Relaxed structures: F-43m GaAs(111)B on P-3m1 Pr2O3(0001)

4 cells of GaAs(111)B on 4 of Pr2O3(0001), with [01-1] along [11-20]; the film is strained by −2.8% and −2.8% in the plane and +1.4% along its normal. The learned potential PET-MAD placed the film on the substrate, for up to three pairs of terminations. DFT then relaxed up to 6 Å on each side of the interface, with the rest of the substrate held and the rest of the film rigid, and the same atoms of each slab alone.

The interface (28 As, 28 Ga, 36 O and 24 Pr atoms), relaxed in r2SCAN+rVV10:
116
Lattice="7.7636 0 0 -3.8818 6.7234 0 0 0 53.76" pbc="T T F"
O -0.001 2.239 7.025
O 3.881 2.239 7.025
O -1.942 5.6 7.025
O 1.94 5.6 7.025
Pr 1.939 1.116 7.682
Pr 5.821 1.116 7.682
Pr -0.002 4.478 7.682
Pr 3.88 4.478 7.682
O 0.003 0.006 9.235
O 3.885 0.006 9.235
O -1.938 3.368 9.235
O 1.944 3.368 9.235
Pr -0.002 2.24 10.749
Pr 3.88 2.24 10.749
Pr -1.943 5.601 10.749
Pr 1.939 5.601 10.749
O 1.943 1.121 11.432
O 5.825 1.121 11.432
O 0.002 4.483 11.432
O 3.884 4.483 11.432
O 0 2.241 13.224
O 3.882 2.241 13.224
O -1.941 5.603 13.224
O 1.941 5.603 13.224
Pr 1.941 1.121 13.873
Pr 5.823 1.121 13.873
Pr 0 4.482 13.873
Pr 3.882 4.482 13.873
O 0 0 15.36
O 3.882 0 15.36
O -1.941 3.362 15.36
O 1.941 3.362 15.36
Pr 0 2.241 16.847
Pr 3.882 2.241 16.847
Pr -1.941 5.603 16.847
Pr 1.941 5.603 16.847
O 1.941 1.121 17.496
O 5.823 1.121 17.496
O 0 4.482 17.496
O 3.882 4.482 17.496
O 0 2.242 19.266
O 3.882 2.22 19.266
O -1.922 5.614 19.268
O 1.923 5.614 19.268
Pr 1.929 1.128 19.921
Pr 5.835 1.128 19.921
Pr 0 4.468 19.921
Pr 3.882 4.482 19.918
O 3.882 0.002 21.442
O 2.008 3.398 21.405
O 5.756 3.399 21.404
O 3.883 6.649 21.407
Pr 3.882 2.177 22.874
Pr -1.884 5.637 22.872
Pr 1.887 5.636 22.875
Pr 0.001 2.241 23.118
O 1.963 1.109 23.484
O 5.802 1.109 23.483
O 0.001 4.507 23.478
O 3.884 4.483 23.602
Ga 3.889 4.483 25.429
As -0.001 2.247 26.429
As 3.882 2.342 26.611
As -2.024 5.56 26.61
As 2.03 5.557 26.604
Ga 3.886 0.003 27.261
Ga 0 0.126 27.575
Ga -1.837 3.307 27.577
Ga 1.836 3.306 27.575
As 3.883 0.005 29.813
As 0.001 0.014 29.986
As -1.932 3.362 29.988
As 1.934 3.363 29.986
Ga 1.942 1.126 30.807
Ga 5.823 1.126 30.807
Ga 0.001 4.488 30.807
Ga 3.882 4.488 30.807
As 1.942 1.126 33.252
As 5.823 1.126 33.252
As 0.001 4.487 33.252
As 3.883 4.487 33.252
Ga 0.001 2.246 34.115
Ga 3.882 2.246 34.115
Ga -1.94 5.608 34.115
Ga 1.942 5.608 34.115
As 0.001 2.246 36.561
As 3.883 2.246 36.561
As -1.94 5.608 36.561
As 1.942 5.608 36.561
Ga 0.001 0.005 37.424
Ga 3.882 0.005 37.424
Ga -1.94 3.367 37.424
Ga 1.942 3.367 37.424
As 0.001 0.005 39.869
As 3.883 0.005 39.869
As -1.94 3.367 39.869
As 1.942 3.367 39.869
Ga 1.942 1.126 40.732
Ga 5.823 1.126 40.732
Ga 0.001 4.488 40.732
Ga 3.882 4.488 40.732
As 1.934 1.123 43.158
As 5.833 1.122 43.158
As 0.002 4.489 43.187
As 3.885 4.501 43.157
Ga 3.884 2.25 43.989
Ga 0.002 2.237 44.081
Ga -1.947 5.616 44.079
Ga 1.952 5.614 44.079
As 3.886 2.246 46.479
As 0.001 1.905 46.556
Ga 1.791 3.452 46.648
As -2.233 5.777 46.553
As 2.239 5.776 46.554
Ga 0.004 6.552 46.647
Ga -1.783 3.456 46.65

The strained slab of F-43m GaAs(111)B alone (28 As and 28 Ga atoms), relaxed in r2SCAN+rVV10:
56
Lattice="7.7636 0 0 -3.8818 6.7234 0 0 0 34.56" pbc="T T F"
Ga 3.888 4.489 6.665
As 0.001 2.249 7.654
As 3.884 2.357 7.954
As -2.033 5.557 7.957
As 2.038 5.554 7.951
Ga 3.886 0.007 8.489
Ga 0 0.17 8.847
Ga -1.799 3.288 8.848
Ga 1.803 3.288 8.846
As 3.884 0.007 11.08
As 0.001 0.011 11.264
As -1.937 3.367 11.266
As 1.939 3.367 11.264
Ga 1.942 1.128 12.081
Ga 5.824 1.128 12.081
Ga 0.001 4.49 12.081
Ga 3.883 4.49 12.081
As 1.942 1.128 14.527
As 5.824 1.128 14.527
As 0.001 4.49 14.527
As 3.883 4.49 14.527
Ga 0.001 2.249 15.39
Ga 3.883 2.249 15.39
Ga -1.94 5.611 15.39
Ga 1.942 5.611 15.39
As 0.001 2.249 17.835
As 3.883 2.249 17.835
As -1.94 5.61 17.835
As 1.942 5.61 17.835
Ga 0.001 0.008 18.698
Ga 3.883 0.008 18.698
Ga -1.94 3.369 18.698
Ga 1.942 3.369 18.698
As 0.001 0.008 21.143
As 3.883 0.008 21.143
As -1.94 3.369 21.143
As 1.942 3.369 21.143
Ga 1.942 1.128 22.006
Ga 5.824 1.128 22.006
Ga 0.001 4.49 22.006
Ga 3.883 4.49 22.006
As 1.935 1.126 24.432
As 5.834 1.125 24.432
As 3.885 4.504 24.431
As 0.002 4.491 24.461
Ga 3.884 2.252 25.263
Ga 0.002 2.239 25.356
Ga -1.947 5.618 25.354
Ga 1.952 5.617 25.353
As 0.001 1.908 27.83
As 3.886 2.249 27.753
As -2.232 5.779 27.827
As 2.239 5.778 27.828
Ga -1.782 3.458 27.924
Ga 1.791 3.454 27.922
Ga 0.004 6.555 27.921

The interface (28 As, 28 Ga, 36 O and 24 Pr atoms), relaxed in r2SCAN+rVV10:
116
Lattice="7.7636 0 0 -3.8818 6.7234 0 0 0 56" pbc="T T F"
O -0.001 2.239 6.958
O 3.881 2.239 6.958
O -1.942 5.6 6.958
O 1.94 5.6 6.958
Pr 1.939 1.116 7.615
Pr 5.821 1.116 7.615
Pr -0.002 4.478 7.615
Pr 3.88 4.478 7.615
O 0.003 0.006 9.168
O 3.885 0.006 9.168
O -1.938 3.368 9.168
O 1.944 3.368 9.168
Pr -0.002 2.24 10.682
Pr 3.88 2.24 10.682
Pr -1.943 5.601 10.682
Pr 1.939 5.601 10.682
O 1.943 1.121 11.365
O 5.825 1.121 11.365
O 0.002 4.483 11.365
O 3.884 4.483 11.365
O 0 2.241 13.157
O 3.882 2.241 13.157
O -1.941 5.603 13.157
O 1.941 5.603 13.157
Pr 1.941 1.121 13.806
Pr 5.823 1.121 13.806
Pr 0 4.482 13.806
Pr 3.882 4.482 13.806
O 0 0 15.293
O 3.882 0 15.293
O -1.941 3.362 15.293
O 1.941 3.362 15.293
Pr 0 2.241 16.78
Pr 3.882 2.241 16.78
Pr -1.941 5.603 16.78
Pr 1.941 5.603 16.78
O 1.941 1.121 17.429
O 5.823 1.121 17.429
O 0 4.482 17.429
O 3.882 4.482 17.429
O -0.003 2.242 19.201
O 3.883 2.241 19.2
O -1.942 5.604 19.191
O 1.94 5.607 19.202
Pr 1.94 1.121 19.849
Pr -0.003 4.484 19.849
Pr 3.883 4.484 19.849
Pr 5.822 1.122 19.86
O -1.944 3.39 21.338
O -3.862 6.715 21.339
O -0.024 6.716 21.339
O 1.941 3.362 21.366
Pr -1.944 5.607 22.817
Pr 0.006 2.25 22.881
Pr 3.87 2.251 22.881
Pr 1.939 5.6 22.881
O 1.938 1.107 23.53
O 5.82 1.126 23.457
O -0.016 4.495 23.524
O 3.893 4.496 23.527
As 0.065 2.32 26.208
As 3.79 2.322 26.207
As 1.929 5.547 26.209
Ga 4.258 0.26 27.304
Ga 7.362 0.259 27.306
Ga 5.809 2.949 27.303
Ga 1.926 3.397 27.317
As 0.016 0.018 29.704
As 3.837 0.019 29.703
As -1.955 3.433 29.702
As 1.926 3.398 29.737
Ga 1.926 1.175 30.582
Ga 5.808 1.157 30.551
Ga 0.001 4.51 30.582
Ga 3.852 4.51 30.582
As 1.926 1.156 33.016
As 5.808 1.156 33.016
As -0.015 4.518 33.016
As 3.867 4.518 33.016
Ga -0.015 2.277 33.879
Ga 3.867 2.277 33.879
Ga -1.956 5.639 33.879
Ga 1.926 5.639 33.879
As -0.015 2.277 36.325
As 3.867 2.277 36.325
As -1.955 5.639 36.325
As 1.926 5.639 36.325
Ga -0.015 0.036 37.188
Ga 3.867 0.036 37.188
Ga -1.956 3.398 37.188
Ga 1.926 3.398 37.188
As -0.015 0.036 39.633
As 3.867 0.036 39.633
As -1.955 3.398 39.633
As 1.926 3.398 39.633
Ga 1.926 1.157 40.496
Ga 5.808 1.157 40.496
Ga -0.015 4.518 40.496
Ga 3.867 4.518 40.496
As 1.926 1.156 42.941
As 5.808 1.156 42.941
As -0.015 4.518 42.941
As 3.867 4.518 42.941
Ga -0.007 2.282 43.735
Ga 3.861 2.28 43.735
Ga 1.925 5.632 43.731
Ga -1.956 5.639 44.028
As -0.065 2.238 46.142
As 3.911 2.243 46.144
As 1.922 5.695 46.138
Ga 1.921 3.396 46.461
As -1.961 5.627 46.802
Ga 4.065 0.147 47.368
Ga 7.545 0.144 47.366
Ga 5.806 3.152 47.373
As 5.809 1.143 48.972

The strained slab of F-43m GaAs(111)B alone (28 As and 28 Ga atoms), relaxed in r2SCAN+rVV10:
56
Lattice="7.7636 0 0 -3.8818 6.7234 0 0 0 35.84" pbc="T T F"
As 0.059 2.326 6.559
As 3.786 2.328 6.559
As 1.924 5.556 6.557
Ga 4.269 0.276 7.676
Ga 7.341 0.274 7.677
Ga 5.805 2.936 7.676
Ga 1.922 3.404 7.694
As 0.014 0.025 10.071
As 3.829 0.025 10.071
As -1.961 3.444 10.07
As 1.921 3.406 10.11
Ga 5.803 1.165 10.915
Ga 1.921 1.184 10.95
Ga -0.003 4.517 10.95
Ga 3.845 4.517 10.95
As 1.919 1.168 13.384
As 5.801 1.168 13.384
As -0.022 4.53 13.384
As 3.86 4.53 13.384
Ga -0.022 2.289 14.247
Ga 3.86 2.289 14.247
Ga -1.963 5.651 14.247
Ga 1.919 5.651 14.247
As -0.022 2.289 16.692
As 3.86 2.289 16.692
As -1.963 5.65 16.692
As 1.919 5.65 16.692
Ga -0.022 0.048 17.555
Ga 3.86 0.048 17.555
Ga -1.963 3.409 17.555
Ga 1.919 3.409 17.555
As -0.022 0.048 20
As 3.86 0.048 20
As -1.963 3.409 20
As 1.919 3.409 20
Ga 1.919 1.168 20.863
Ga 5.8 1.168 20.863
Ga -0.022 4.53 20.863
Ga 3.86 4.53 20.863
As 1.919 1.168 23.308
As 5.801 1.168 23.308
As -0.022 4.53 23.308
As 3.86 4.53 23.308
Ga -0.015 2.293 24.103
Ga 3.853 2.292 24.103
Ga 1.917 5.643 24.099
Ga -1.964 5.65 24.396
As -0.073 2.25 26.51
As 3.904 2.254 26.512
As 1.914 5.706 26.506
Ga 1.913 3.408 26.828
As -1.968 5.639 27.169
Ga 4.058 0.158 27.736
Ga 7.537 0.155 27.734
Ga 5.798 3.164 27.74
As 5.801 1.155 29.34
